Relaxed structures from a DFT study of C on O's site next to C on O's site in ZrO2 (P21/c)

They can include metastable forms and reference structures, such as a clean host or a free molecule. Learned potentials proposed many of the starting structures, and made any amorphous part.

A periodic cell (C2O94Zr48, charge +2), relaxed in HSE06:
144
Lattice="-4.2653 -10.3944 -5.2491 4.2653 -10.3944 5.2491 -11.1837 5.1972 5.2491" pbc="T T T"
Zr -3.372 -10.181 -3.716
O -4.937 -9.06 -2.726
O -4.49 -11.737 -2.509
O -4.487 -6.536 -2.479
O -2.595 -14.687 -1.84
O -7.761 -9.495 -1.842
O -2.614 -9.497 -1.809
O -2.605 -4.333 -1.815
Zr -6.055 -10.61 -1.543
Zr -6.06 -5.4 -1.521
Zr -3.799 -13.22 -1.11
Zr -8.952 -7.999 -1.092
Zr -3.817 -8.019 -1.077
O -2.078 -17.267 -0.766
O -7.239 -12.116 -0.81
O -2.108 -12.072 -0.77
O -12.392 -6.933 -0.814
O -7.247 -6.876 -0.774
O -2.104 -6.925 -0.769
O -0.253 -19.521 -0.107
O -5.38 -14.316 -0.12
O -0.228 -14.309 -0.121
O -10.51 -9.123 -0.119
O -5.375 -9.147 -0.106
O -0.208 -9.116 -0.131
O -10.552 -3.961 -0.128
O -5.403 -3.916 -0.111
O -0.236 -3.931 -0.114
O -4.91 -11.653 0.108
O -10.068 -6.462 0.115
O -4.915 -6.461 0.139
O -8.182 -3.448 0.714
O -3.044 -13.872 0.781
O -8.171 -8.681 0.794
O -13.372 -3.502 0.788
O -3.068 -3.485 0.816
O -3.063 -8.721 0.913
Zr -1.326 -17.959 1.129
Zr -6.522 -12.794 1.08
Zr -1.325 -12.786 1.071
Zr -11.641 -7.574 1.096
Zr -6.474 -7.576 1.109
Zr -1.343 -7.563 1.084
Zr -11.683 -2.382 1.119
Zr -1.331 -2.384 1.101
Zr -6.481 -2.405 1.159
Zr -4.251 -15.356 1.522
Zr 0.899 -15.375 1.529
Zr -4.271 -10.271 1.483
Zr -9.391 -10.162 1.519
Zr 0.987 -10.169 1.461
Zr -9.396 -4.98 1.517
Zr -4.247 -4.99 1.541
Zr 0.91 -4.976 1.524
Zr -4.238 0.237 1.536
O -7.686 -11.257 1.812
O -12.842 -6.091 1.836
O -7.683 -6.075 1.824
O -2.528 -6.067 1.82
O -2.551 -0.887 1.817
O -2.551 -16.464 1.856
O -2.479 -11.26 1.925
O -7.699 -0.934 1.87
O -5.849 -14.29 2.506
O -0.666 -14.258 2.509
O -5.653 -9.072 2.54
O -0.635 -9.062 2.481
O -10.961 -9.047 2.507
O -10.966 -3.86 2.492
O -0.677 -3.879 2.513
O -5.827 -3.839 2.511
O -5.825 1.334 2.489
O -5.354 -16.929 2.741
O -5.427 -11.794 2.688
O -0.092 -11.77 2.703
O -10.502 -11.715 2.742
O -10.495 -6.515 2.731
O -0.21 -6.541 2.737
O -10.513 -1.331 2.745
O -5.347 -1.331 2.728
O -5.384 -6.521 2.763
O -8.662 -14.718 3.421
O -3.463 -14.572 3.399
O -8.619 -9.478 3.409
O 1.631 -9.519 3.424
O -8.629 -4.271 3.378
O -8.656 0.856 3.427
O -3.522 -4.359 3.461
Zr -1.419 -10.547 3.629
Zr -6.96 -15.839 3.705
Zr -12.061 -10.594 3.716
Zr -6.962 -10.631 3.724
Zr -12.076 -5.402 3.716
Zr -6.956 -5.406 3.728
Zr -1.778 -5.423 3.717
Zr -12.065 -0.227 3.731
Zr -6.932 -0.211 3.733
Zr -4.833 -13.268 4.134
C -3.707 -10.132 4.146
Zr -9.836 -7.999 4.144
Zr -9.833 -2.793 4.135
Zr -9.841 2.361 4.142
Zr 0.495 -13.266 4.16
Zr -9.862 -13.218 4.152
Zr 0.521 -7.954 4.168
Zr -4.75 -7.946 4.23
Zr -4.695 -2.815 4.16
O -8.162 -12.104 4.444
O -2.93 -7.061 4.365
O 2.163 -12.108 4.463
C -3.479 -11.294 4.518
O -8.132 -6.891 4.466
O -8.121 -1.697 4.47
O -6.288 -9.144 5.138
O -1.046 -9.115 5.115
O -6.265 -3.943 5.135
O -0.751 -11.682 5.293
O -10.943 -6.45 5.346
O -5.892 -11.703 5.382
O -10.948 -11.648 5.379
O -5.8 -6.476 5.366
O -0.662 -6.434 5.359
O -10.949 -1.259 5.363
O -5.791 -1.259 5.36
O -10.955 3.934 5.37
O -9.051 -3.487 6.019
O -9.08 1.702 6.038
O -9.091 -8.685 6.051
O 1.227 -8.658 6.066
O -3.97 -3.461 6.061
O -4.021 -8.541 6.181
Zr -7.354 -2.362 6.35
Zr -7.376 -7.604 6.365
Zr -2.223 -7.58 6.355
Zr -5.119 -10.188 6.758
Zr -5.149 -4.976 6.789
O -3.392 -6.037 7.025
O -8.593 -11.3 7.104
O -8.537 -6.076 7.071
O -8.576 -0.902 7.096
O -6.71 -9.082 7.757
O -6.719 -3.856 7.766
O -6.244 -6.541 7.995
Zr -7.814 -5.417 8.988

A periodic cell (C2O94Zr48, charge +1, net moment 1 μB), relaxed in HSE06:
144
Lattice="-4.2653 -10.3944 -5.2491 4.2653 -10.3944 5.2491 -11.1837 5.1972 5.2491" pbc="T T T"
Zr -3.375 -10.181 -3.719
O -4.937 -9.06 -2.73
O -4.486 -11.735 -2.508
O -4.487 -6.537 -2.483
O -2.601 -14.694 -1.839
O -7.757 -9.495 -1.835
O -2.617 -9.504 -1.807
O -2.605 -4.327 -1.818
Zr -6.05 -10.611 -1.535
Zr -6.06 -5.399 -1.525
Zr -3.8 -13.22 -1.11
Zr -8.953 -8 -1.089
Zr -3.815 -8.018 -1.077
O -2.082 -17.273 -0.773
O -7.243 -12.112 -0.808
O -2.096 -12.094 -0.795
O -12.39 -6.931 -0.814
O -7.248 -6.88 -0.778
O -2.103 -6.924 -0.775
O -0.251 -19.522 -0.112
O -5.384 -14.317 -0.12
O -0.228 -14.315 -0.125
O -10.514 -9.123 -0.117
O -5.375 -9.145 -0.111
O -0.219 -9.12 -0.129
O -10.552 -3.952 -0.118
O -5.403 -3.909 -0.123
O -0.235 -3.933 -0.115
O -4.909 -11.655 0.11
O -10.068 -6.459 0.116
O -4.918 -6.453 0.132
O -8.175 -3.46 0.724
O -3.048 -13.871 0.782
O -8.176 -8.68 0.796
O -13.376 -3.499 0.79
O -3.065 -3.487 0.811
O -3.079 -8.696 0.903
Zr -1.328 -17.96 1.123
Zr -6.523 -12.793 1.084
Zr -1.326 -12.776 1.078
Zr -11.641 -7.573 1.095
Zr -6.468 -7.579 1.109
Zr -1.347 -7.567 1.097
Zr -11.684 -2.381 1.117
Zr -6.479 -2.38 1.134
Zr -1.335 -2.384 1.1
Zr -4.252 -15.351 1.525
Zr 0.897 -15.372 1.527
Zr -4.252 -10.273 1.499
Zr -9.391 -10.165 1.524
Zr 0.952 -10.17 1.485
Zr -9.392 -4.976 1.522
Zr -4.251 -4.985 1.539
Zr 0.903 -4.978 1.525
Zr -4.233 0.239 1.54
O -2.55 -16.466 1.85
O -7.695 -11.264 1.815
O -2.472 -11.243 1.849
O -12.84 -6.085 1.828
O -7.684 -6.082 1.826
O -2.531 -6.064 1.824
O -2.543 -0.886 1.822
O -7.699 -0.928 1.87
O -5.85 -14.29 2.504
O -0.668 -14.264 2.503
O -5.686 -9.074 2.522
O -10.966 -9.049 2.506
O -0.643 -9.039 2.483
O -10.967 -3.863 2.498
O -0.677 -3.871 2.51
O -5.827 -3.836 2.501
O -5.823 1.336 2.499
O -5.355 -16.928 2.744
O -5.436 -11.798 2.683
O -0.12 -11.771 2.707
O -10.51 -11.719 2.741
O -10.499 -6.519 2.731
O -0.21 -6.527 2.744
O -10.515 -1.335 2.748
O -5.354 -1.327 2.734
O -5.377 -6.537 2.757
O -8.662 -14.72 3.421
O -3.467 -14.588 3.4
O -8.623 -9.48 3.411
O 1.634 -9.515 3.429
O -8.628 -4.278 3.384
O -8.656 0.859 3.423
O -3.523 -4.348 3.455
Zr -6.953 -15.828 3.709
Zr -12.066 -10.598 3.717
Zr -6.941 -10.623 3.727
Zr -1.499 -10.553 3.687
Zr -12.077 -5.407 3.717
Zr -6.941 -5.421 3.725
Zr -1.787 -5.425 3.724
Zr -12.068 -0.228 3.729
Zr -6.936 -0.211 3.734
Zr -9.858 -13.216 4.147
C -3.754 -10.179 4.121
Zr -9.836 -8.003 4.146
Zr -9.837 -2.804 4.14
Zr -9.84 2.36 4.139
Zr 0.486 -13.251 4.151
Zr -4.808 -13.247 4.152
Zr -4.728 -8.022 4.219
Zr 0.506 -7.963 4.163
Zr -4.701 -2.814 4.156
O -8.165 -12.102 4.44
O -2.935 -7.035 4.387
O 2.168 -12.109 4.46
C -3.425 -11.371 4.48
O -8.139 -6.885 4.467
O -8.127 -1.7 4.469
O -6.333 -9.121 5.15
O -1.048 -9.105 5.138
O -6.267 -3.945 5.129
O -0.7 -11.677 5.331
O -10.945 -6.45 5.347
O -5.913 -11.687 5.387
O -10.95 -11.649 5.376
O -5.796 -6.481 5.363
O -0.658 -6.434 5.366
O -10.953 -1.261 5.368
O -5.798 -1.261 5.363
O -10.954 3.934 5.37
O -9.066 -3.489 6.028
O -9.082 1.703 6.039
O -9.1 -8.678 6.054
O 1.232 -8.662 6.064
O -3.972 -3.467 6.058
O -4.008 -8.565 6.165
Zr -7.364 -2.369 6.349
Zr -7.375 -7.597 6.362
Zr -2.221 -7.576 6.356
Zr -5.122 -10.192 6.739
Zr -5.149 -4.985 6.779
O -3.397 -6.044 7.036
O -8.595 -11.298 7.102
O -8.551 -6.071 7.076
O -8.578 -0.9 7.091
O -6.707 -9.082 7.758
O -6.717 -3.86 7.759
O -6.246 -6.541 7.994
Zr -7.818 -5.416 8.982

A periodic cell (C2O94Zr48), relaxed in HSE06:
144
Lattice="-4.2653 -10.3944 -5.2491 4.2653 -10.3944 5.2491 -11.1837 5.1972 5.2491" pbc="T T T"
Zr -3.441 -10.195 -3.758
O -4.963 -9.077 -2.772
O -4.472 -6.538 -2.51
O -4.493 -11.737 -2.425
O -2.637 -9.496 -1.886
O -2.561 -14.671 -1.841
O -7.764 -9.475 -1.821
O -2.562 -4.262 -1.813
Zr -6.061 -10.606 -1.484
Zr -6.044 -5.411 -1.532
Zr -8.968 -8.003 -1.09
Zr -3.811 -8.02 -1.113
Zr -3.78 -13.23 -1.048
O -2.098 -17.291 -0.801
O -7.245 -12.088 -0.759
O -2.107 -12.082 -0.759
O -12.48 -6.868 -0.789
O -7.258 -6.892 -0.787
O -2.114 -6.9 -0.781
C -1.608 -1.719 -0.66
O -0.195 -19.445 -0.167
O -5.372 -14.335 -0.078
O -0.223 -14.314 -0.117
O -0.245 -9.154 -0.131
O -10.55 -9.118 -0.123
O -5.381 -9.122 -0.119
O -0.207 -4.056 -0.067
O -10.529 -3.933 -0.111
O -5.392 -3.928 -0.144
C -0.437 -1.317 -0.08
O -10.109 -6.461 0.117
O -4.928 -6.471 0.108
O -4.921 -11.659 0.164
O -3.028 -13.9 0.813
O -8.208 -8.685 0.797
O -3.046 -8.716 0.769
O -13.348 -3.523 0.784
O -8.203 -3.482 0.808
O -3.151 -3.531 0.818
Zr -1.333 -17.96 1.078
Zr -6.484 -12.772 1.122
Zr -1.314 -12.78 1.119
Zr -11.68 -7.578 1.085
Zr -6.501 -7.583 1.091
Zr -1.352 -7.588 1.11
Zr -11.654 -2.386 1.113
Zr -6.48 -2.381 1.089
Zr -1.472 -2.511 1.38
Zr -4.257 -15.378 1.549
Zr 0.914 -15.357 1.528
Zr -9.406 -10.169 1.532
Zr -4.236 -10.182 1.541
Zr 0.876 -10.174 1.487
Zr -9.411 -4.978 1.524
Zr -4.29 -5.027 1.532
Zr 0.912 -5.008 1.531
Zr -4.248 0.231 1.545
O -2.541 -16.487 1.832
O -12.931 -6.124 1.822
O -7.697 -6.083 1.812
O -7.689 -0.877 1.82
O -7.697 -11.291 1.85
O -2.526 -11.304 1.853
O -2.548 -6.109 1.852
O -2.633 -0.949 1.941
O -5.822 -14.254 2.53
O -0.639 -14.26 2.516
O -5.817 -9.068 2.504
O -0.696 -9.07 2.499
O -10.97 -9.043 2.5
O -10.985 -3.864 2.505
O -5.82 -3.876 2.49
O -5.827 1.335 2.508
O -0.626 -3.96 2.608
O -10.501 -11.691 2.742
O -10.558 -6.52 2.728
O -5.371 -6.548 2.727
O -5.38 -1.338 2.738
O -5.364 -16.927 2.755
O -5.361 -11.727 2.77
O -0.169 -11.73 2.75
O -0.212 -6.557 2.755
O -10.512 -1.334 2.754
O -8.631 -14.683 3.393
O -3.492 -14.696 3.425
O -8.648 -9.505 3.421
O -3.481 -9.506 3.42
O 1.624 -9.499 3.381
O -8.659 -4.323 3.419
O -3.464 -4.286 3.407
O -8.66 0.912 3.413
Zr -6.951 -15.807 3.729
Zr -12.065 -10.601 3.728
Zr -6.929 -10.603 3.727
Zr -1.76 -10.623 3.724
Zr -12.119 -5.419 3.702
Zr -6.94 -5.417 3.708
Zr -6.938 -0.207 3.708
Zr -1.779 -5.439 3.751
Zr -12.067 -0.243 3.751
Zr -9.8 -13.177 4.14
Zr -9.845 -8.004 4.141
Zr -4.693 -8.025 4.147
Zr -4.682 -2.815 4.133
Zr -9.9 2.361 4.132
Zr -4.691 -13.209 4.167
Zr 0.53 -13.212 4.198
Zr 0.456 -8.023 4.15
Zr -9.851 -2.827 4.152
O -8.114 -6.936 4.407
O -8.137 -1.697 4.427
O -8.121 -12.084 4.481
O -2.97 -12.098 4.468
O -2.992 -6.913 4.464
O -6.263 -9.127 5.132
O -1.115 -9.131 5.133
O -6.246 -3.925 5.084
O -5.792 -6.454 5.315
O -5.806 -11.658 5.384
O -0.607 -11.656 5.365
O -10.941 -11.625 5.369
O -10.955 -6.469 5.355
O -0.655 -6.471 5.38
O -10.948 -1.333 5.386
O -5.8 -1.246 5.35
O -9.081 -8.675 6.041
O -3.943 -8.685 6.043
O 1.233 -8.709 6.031
O -9.086 -3.468 6.034
O -3.911 -3.489 6.014
O -9.115 1.715 6.019
Zr -7.365 -7.56 6.326
Zr -2.225 -7.589 6.348
Zr -7.368 -2.343 6.3
Zr -5.087 -4.985 6.716
Zr -5.141 -10.175 6.775
O -8.547 -6.015 6.924
O -8.584 -11.297 7.098
O -3.39 -6.076 7.066
O -8.553 -0.881 7.069
O -6.603 -3.772 7.656
O -6.723 -9.052 7.763
O -6.178 -6.51 7.889
Zr -7.732 -5.217 8.739

A periodic cell (C2O94Zr48, charge +2), relaxed in DD-r2SCAN (20.6% exact exchange):
144
Lattice="-4.2734 -10.3983 -5.2344 4.2734 -10.3983 5.2344 -11.1317 5.1992 5.2344" pbc="T T T"
Zr -3.38 -10.191 -3.709
O -4.942 -9.063 -2.714
O -4.481 -11.745 -2.51
O -4.478 -6.541 -2.481
O -2.614 -14.719 -1.816
O -7.764 -9.524 -1.817
O -2.631 -9.525 -1.788
O -2.626 -4.363 -1.789
Zr -6.044 -10.611 -1.539
Zr -6.048 -5.398 -1.519
Zr -3.796 -13.222 -1.11
Zr -8.934 -7.998 -1.091
Zr -3.812 -8.019 -1.077
O -2.056 -17.304 -0.79
O -7.205 -12.148 -0.831
O -2.09 -12.1 -0.79
O -12.343 -6.963 -0.836
O -2.087 -6.951 -0.788
O -7.215 -6.903 -0.794
O -0.263 -19.533 -0.103
O -5.374 -14.326 -0.115
O -0.236 -14.319 -0.117
O -5.368 -9.152 -0.101
O -10.489 -9.129 -0.114
O -0.217 -9.123 -0.128
O -10.532 -3.965 -0.124
O -5.399 -3.92 -0.108
O -0.245 -3.937 -0.109
O -4.891 -11.657 0.099
O -10.034 -6.462 0.106
O -4.895 -6.462 0.13
O -8.17 -3.433 0.725
O -3.051 -13.857 0.794
O -8.165 -8.659 0.812
O -13.352 -3.479 0.804
O -3.077 -3.462 0.834
O -3.066 -8.707 0.924
Zr -1.318 -17.974 1.123
Zr -6.5 -12.804 1.076
Zr -1.318 -12.798 1.066
Zr -11.604 -7.583 1.091
Zr -6.452 -7.586 1.105
Zr -1.335 -7.572 1.08
Zr -11.647 -2.389 1.114
Zr -1.324 -2.392 1.097
Zr -6.457 -2.412 1.158
Zr -4.236 -15.368 1.515
Zr 0.899 -15.388 1.522
Zr -4.255 -10.279 1.477
Zr -9.361 -10.173 1.512
Zr 0.989 -10.178 1.452
Zr -9.365 -4.988 1.512
Zr -4.232 -4.999 1.535
Zr 0.91 -4.984 1.518
Zr -4.222 0.231 1.529
O -2.522 -16.45 1.828
O -7.637 -11.234 1.78
O -12.782 -6.07 1.807
O -7.637 -6.054 1.798
O -2.5 -6.048 1.794
O -2.519 -0.863 1.788
O -2.455 -11.251 1.903
O -7.658 -0.919 1.853
O -5.831 -14.295 2.504
O -0.663 -14.262 2.505
O -5.64 -9.08 2.537
O -0.626 -9.06 2.475
O -10.929 -9.049 2.504
O -10.932 -3.86 2.489
O -0.675 -3.879 2.51
O -5.809 -3.841 2.51
O -5.807 1.334 2.487
O -5.322 -16.938 2.725
O -5.396 -11.804 2.674
O -0.077 -11.777 2.687
O -10.455 -11.724 2.725
O -10.45 -6.521 2.716
O -5.352 -6.53 2.747
O -0.193 -6.545 2.722
O -10.468 -1.334 2.73
O -5.314 -1.336 2.713
O -8.644 -14.752 3.43
O -3.453 -14.594 3.402
O 1.615 -9.555 3.437
O -8.604 -9.51 3.42
O -8.611 -4.299 3.39
O -8.637 0.832 3.437
O -3.518 -4.387 3.472
Zr -1.397 -10.548 3.617
Zr -6.927 -15.843 3.692
Zr -12.012 -10.595 3.703
Zr -6.928 -10.63 3.712
Zr -12.027 -5.399 3.702
Zr -6.921 -5.406 3.717
Zr -1.76 -5.421 3.707
Zr -12.017 -0.223 3.719
Zr -6.898 -0.208 3.723
Zr -4.811 -13.27 4.122
Zr 0.507 -13.267 4.146
Zr -9.821 -13.219 4.137
C -3.685 -10.133 4.134
Zr -9.795 -7.999 4.13
Zr -9.792 -2.789 4.122
Zr -4.667 -2.812 4.147
Zr -9.8 2.366 4.128
Zr 0.532 -7.954 4.153
Zr -4.719 -7.946 4.213
O -2.891 -7.085 4.335
O -8.104 -12.138 4.404
O 2.192 -12.141 4.426
O -8.075 -6.922 4.43
O -8.063 -1.724 4.437
C -3.454 -11.294 4.491
O -6.256 -9.149 5.126
O -1.03 -9.122 5.105
O -6.236 -3.948 5.125
O -0.721 -11.688 5.274
O -10.886 -6.452 5.323
O -5.758 -6.475 5.343
O -0.634 -6.438 5.336
O -10.892 -1.259 5.341
O -5.747 -1.257 5.338
O -10.897 3.935 5.347
O -10.89 -11.652 5.355
O -5.855 -11.706 5.363
O -9.024 -3.46 6.025
O -9.051 1.728 6.04
O -9.062 -8.664 6.055
O 1.227 -8.637 6.069
O -3.957 -3.437 6.066
O -4 -8.53 6.178
Zr -7.33 -7.614 6.346
Zr -2.194 -7.591 6.335
Zr -7.308 -2.369 6.331
Zr -5.08 -10.199 6.738
Zr -5.111 -4.986 6.767
O -8.466 -6.052 7.025
O -3.34 -6.019 6.982
O -8.526 -11.281 7.061
O -8.507 -0.877 7.052
O -6.669 -9.085 7.739
O -6.679 -3.857 7.749
O -6.191 -6.547 7.965
Zr -7.758 -5.415 8.961

A periodic cell (C2O94Zr48, charge +1, net moment 1 μB), relaxed in DD-r2SCAN (20.6% exact exchange):
144
Lattice="-4.2734 -10.3983 -5.2344 4.2734 -10.3983 5.2344 -11.1317 5.1992 5.2344" pbc="T T T"
Zr -3.381 -10.191 -3.711
O -4.94 -9.062 -2.717
O -4.475 -11.742 -2.508
O -4.476 -6.541 -2.485
O -2.619 -14.727 -1.813
O -7.759 -9.524 -1.809
O -2.633 -9.531 -1.785
O -2.624 -4.355 -1.793
Zr -6.037 -10.611 -1.531
Zr -6.047 -5.397 -1.522
Zr -3.794 -13.221 -1.109
Zr -8.933 -7.999 -1.088
Zr -3.809 -8.017 -1.076
O -2.059 -17.309 -0.796
O -7.207 -12.144 -0.829
O -2.075 -12.125 -0.817
O -12.34 -6.959 -0.835
O -7.214 -6.906 -0.798
O -2.084 -6.95 -0.794
O -0.26 -19.534 -0.106
O -5.376 -14.326 -0.115
O -0.235 -14.324 -0.12
O -5.367 -9.151 -0.106
O -10.492 -9.129 -0.111
O -0.226 -9.126 -0.126
O -10.531 -3.955 -0.112
O -5.397 -3.912 -0.118
O -0.242 -3.938 -0.11
O -4.887 -11.658 0.101
O -10.031 -6.459 0.108
O -4.896 -6.454 0.125
O -8.163 -3.444 0.737
O -3.053 -13.854 0.796
O -8.169 -8.658 0.814
O -13.356 -3.475 0.807
O -3.072 -3.464 0.829
O -3.082 -8.679 0.915
Zr -1.318 -17.973 1.118
Zr -6.499 -12.803 1.08
Zr -1.316 -12.787 1.073
Zr -11.603 -7.581 1.091
Zr -6.445 -7.589 1.105
Zr -1.337 -7.575 1.092
Zr -11.647 -2.389 1.113
Zr -6.453 -2.387 1.135
Zr -1.326 -2.392 1.096
Zr -4.236 -15.363 1.519
Zr 0.898 -15.384 1.521
Zr -4.233 -10.28 1.493
Zr -9.36 -10.175 1.517
Zr 0.954 -10.179 1.477
Zr -9.36 -4.984 1.516
Zr -4.234 -4.994 1.533
Zr 0.905 -4.985 1.519
Zr -4.216 0.233 1.534
O -2.519 -16.45 1.823
O -7.646 -11.241 1.784
O -2.442 -11.227 1.82
O -12.778 -6.062 1.799
O -7.636 -6.061 1.8
O -2.501 -6.044 1.799
O -2.51 -0.862 1.795
O -7.657 -0.912 1.853
O -5.832 -14.294 2.501
O -0.664 -14.267 2.5
O -10.933 -9.05 2.503
O -5.671 -9.079 2.52
O -0.632 -9.035 2.477
O -10.932 -3.862 2.495
O -0.674 -3.871 2.509
O -5.807 -3.838 2.501
O -5.805 1.337 2.497
O -5.322 -16.936 2.729
O -5.405 -11.805 2.669
O -0.104 -11.779 2.691
O -10.461 -11.727 2.726
O -10.451 -6.524 2.716
O -5.343 -6.544 2.742
O -0.192 -6.529 2.73
O -10.468 -1.338 2.733
O -5.319 -1.331 2.721
O -8.643 -14.753 3.431
O -3.456 -14.611 3.405
O -8.605 -9.511 3.421
O 1.621 -9.549 3.442
O -8.607 -4.304 3.395
O -8.636 0.836 3.433
O -3.518 -4.375 3.466
Zr -6.919 -15.831 3.698
Zr -12.016 -10.598 3.705
Zr -6.907 -10.622 3.714
Zr -1.476 -10.552 3.675
Zr -12.027 -5.404 3.704
Zr -6.905 -5.42 3.715
Zr -1.767 -5.422 3.714
Zr -12.018 -0.223 3.717
Zr -6.902 -0.208 3.724
Zr 0.499 -13.252 4.138
Zr -9.816 -13.217 4.134
Zr -4.784 -13.248 4.14
C -3.722 -10.181 4.104
Zr -9.795 -8.002 4.133
Zr 0.518 -7.962 4.149
Zr -9.794 -2.8 4.128
Zr -4.672 -2.811 4.144
Zr -9.797 2.366 4.126
Zr -4.696 -8.019 4.202
O -8.107 -12.135 4.402
O 2.197 -12.141 4.425
C -3.4 -11.376 4.449
O -2.895 -7.059 4.356
O -8.082 -6.914 4.432
O -8.068 -1.727 4.437
O -6.298 -9.127 5.137
O -1.029 -9.112 5.13
O -6.237 -3.95 5.12
O -0.671 -11.682 5.312
O -10.886 -6.45 5.324
O -5.752 -6.482 5.341
O -0.629 -6.437 5.343
O -10.894 -1.26 5.346
O -5.754 -1.259 5.341
O -10.895 3.935 5.347
O -10.891 -11.652 5.353
O -5.875 -11.69 5.368
O -9.035 -3.465 6.033
O -9.051 1.729 6.042
O -9.068 -8.658 6.057
O 1.234 -8.641 6.068
O -3.956 -3.444 6.063
O -3.986 -8.554 6.163
Zr -7.329 -7.605 6.343
Zr -2.189 -7.587 6.337
Zr -7.316 -2.376 6.33
Zr -5.082 -10.203 6.719
Zr -5.109 -4.994 6.759
O -8.48 -6.049 7.033
O -3.344 -6.025 6.994
O -8.508 -0.875 7.048
O -8.527 -11.278 7.06
O -6.665 -9.084 7.739
O -6.675 -3.86 7.743
O -6.191 -6.547 7.964
Zr -7.761 -5.414 8.956

A periodic cell (C2O94Zr48), relaxed in DD-r2SCAN (20.6% exact exchange):
144
Lattice="-4.2734 -10.3983 -5.2344 4.2734 -10.3983 5.2344 -11.1317 5.1992 5.2344" pbc="T T T"
Zr -3.447 -10.203 -3.747
O -4.967 -9.078 -2.758
O -4.46 -6.543 -2.51
O -4.477 -11.743 -2.429
O -2.653 -9.524 -1.86
O -2.577 -14.703 -1.812
O -7.769 -9.508 -1.788
O -2.581 -4.291 -1.784
Zr -6.047 -10.607 -1.481
Zr -6.031 -5.408 -1.528
Zr -8.947 -8.001 -1.086
Zr -3.806 -8.019 -1.11
Zr -3.775 -13.229 -1.045
O -2.075 -17.323 -0.823
O -7.202 -12.128 -0.785
O -2.085 -12.112 -0.779
O -12.427 -6.899 -0.811
O -7.221 -6.922 -0.807
O -2.092 -6.929 -0.801
C -1.593 -1.737 -0.675
O -0.202 -19.457 -0.162
O -5.365 -14.345 -0.071
O -0.228 -14.323 -0.111
O -0.252 -9.159 -0.124
O -10.528 -9.124 -0.116
O -5.373 -9.128 -0.111
O -0.222 -4.061 -0.053
O -10.506 -3.938 -0.105
O -5.385 -3.933 -0.138
C -0.431 -1.323 -0.09
O -10.072 -6.462 0.111
O -4.904 -6.471 0.101
O -4.897 -11.662 0.155
O -3.034 -13.88 0.833
O -8.202 -8.658 0.821
O -3.052 -8.693 0.79
O -13.324 -3.5 0.803
O -8.196 -3.457 0.829
O -3.167 -3.496 0.844
Zr -1.322 -17.973 1.074
Zr -6.459 -12.782 1.118
Zr -1.304 -12.79 1.116
Zr -11.641 -7.587 1.082
Zr -6.476 -7.591 1.089
Zr -1.341 -7.595 1.106
Zr -11.613 -2.392 1.108
Zr -6.457 -2.388 1.087
Zr -1.458 -2.516 1.372
Zr -4.24 -15.39 1.544
Zr 0.917 -15.369 1.524
Zr -9.373 -10.178 1.527
Zr -4.219 -10.192 1.537
Zr 0.879 -10.182 1.481
Zr -9.379 -4.987 1.519
Zr -4.271 -5.033 1.527
Zr 0.912 -5.016 1.529
Zr -4.231 0.223 1.541
O -2.508 -16.469 1.805
O -7.646 -11.265 1.818
O -2.493 -11.283 1.826
O -12.867 -6.099 1.794
O -7.647 -6.057 1.785
O -2.513 -6.081 1.822
O -7.641 -0.851 1.792
O -2.599 -0.926 1.918
O -5.802 -14.257 2.53
O -0.634 -14.263 2.515
O -5.798 -9.07 2.505
O -0.69 -9.07 2.498
O -10.936 -9.043 2.499
O -10.95 -3.864 2.504
O -5.802 -3.876 2.489
O -5.807 1.338 2.508
O -0.621 -3.957 2.61
O -5.331 -16.937 2.742
O -10.452 -11.698 2.727
O -0.151 -11.738 2.736
O -5.337 -6.554 2.714
O -0.192 -6.561 2.741
O -10.508 -6.525 2.714
O -10.463 -1.338 2.74
O -5.347 -1.342 2.725
O -5.327 -11.735 2.754
O -8.613 -14.717 3.405
O -3.487 -14.729 3.438
O -8.631 -9.538 3.436
O -3.476 -9.537 3.434
O 1.615 -9.532 3.393
O -8.641 -4.355 3.435
O -3.464 -4.321 3.425
O -8.642 0.884 3.427
Zr -6.915 -15.808 3.718
Zr -12.013 -10.6 3.716
Zr -6.893 -10.602 3.717
Zr -1.74 -10.623 3.715
Zr -12.068 -5.416 3.692
Zr -6.904 -5.414 3.699
Zr -1.758 -5.438 3.743
Zr -12.016 -0.239 3.741
Zr -6.903 -0.202 3.698
Zr -9.758 -13.178 4.127
Zr -9.801 -8.002 4.128
Zr -4.665 -8.023 4.135
Zr 0.47 -8.022 4.138
Zr -9.806 -2.824 4.139
Zr -4.654 -2.812 4.121
Zr -9.859 2.367 4.123
Zr -4.663 -13.209 4.156
Zr 0.542 -13.212 4.187
O -8.058 -12.119 4.442
O -2.927 -12.129 4.433
O -8.052 -6.969 4.37
O -2.944 -6.948 4.426
O -8.076 -1.727 4.39
O -6.232 -9.134 5.126
O -1.098 -9.138 5.125
O -6.216 -3.929 5.076
O -0.58 -11.657 5.344
O -10.88 -11.629 5.346
O -10.895 -6.469 5.333
O -5.746 -6.454 5.294
O -5.753 -1.244 5.328
O -5.761 -11.66 5.362
O -0.623 -6.473 5.359
O -10.887 -1.33 5.363
O 1.237 -8.689 6.034
O -9.051 -8.649 6.049
O -3.899 -3.458 6.023
O -9.055 -3.442 6.041
O -9.09 1.745 6.026
O -3.927 -8.661 6.051
Zr -7.317 -7.568 6.31
Zr -2.192 -7.598 6.33
Zr -7.32 -2.348 6.281
Zr -5.045 -4.991 6.695
Zr -5.101 -10.184 6.757
O -8.473 -5.986 6.874
O -3.33 -6.049 7.018
O -8.48 -0.851 7.024
O -8.512 -11.275 7.055
O -6.557 -3.768 7.64
O -6.682 -9.053 7.75
O -6.122 -6.516 7.86
Zr -7.678 -5.213 8.712
